Y8Bi3SbS6 (P-6m2)

This crystal was derived from Y4As2Se3 (P-6m2; itself a randomly generated crystal) by replacing Se by S, then replacing As by Sb, then replacing 75% of the Sb by Bi in an ordered pattern.

The geometry is from PBEsol (VASP, 450 eV cutoff) under symmetry constraints. Values from the machine-learned potential PET-OMat-S follow a separate relaxation.

Computing times, on virtual CPUs of a shared server
Method | k-points | One run
PBEsol (VASP) | 3×3×3 | 6.5 min on 2 CPUs
r2SCAN (VASP) | 3×3×3 | 4.9 min on 4 CPUs
PET-OMat-S | n/a | under 1 s on 1 CPU
One run is the wall time to compute the 18-atom cell from scratch, at fixed geometry with those k-points, plus any analysis of its bands, orbitals and charges, which differs between methods.

The formation energy's elemental references include the S8 molecule.

Method | Formation energy (eV/atom) | Volume per atom (Å³)
PBEsol | −1.490 | 26.98
PET-OMat-S | −1.425 | 28.42

It has no band gap in PBEsol.

At 0 K, PET-OMat-S finds a vibration that is very soft or unstable. Its PBEsol energy of mixing from Y4Sb2S3 and Y4Bi2S3 in the P-6m2 structure is +5 meV/atom.

Hexagonal, P-6m2 (No. 187), with a = 8.370 Å, c = 8.005 Å
Bi 1a (0, 0, 0), 1b (0, 0, 1/2), 1f (2/3, 1/3, 1/2)
Sb 1e (2/3, 1/3, 0)
S 6n (0.2021, 0.4043, 0.250)
Y 6n (0.3253, 0.1626, 0.248), 1c (1/3, 2/3, 0), 1d (1/3, 2/3, 1/2)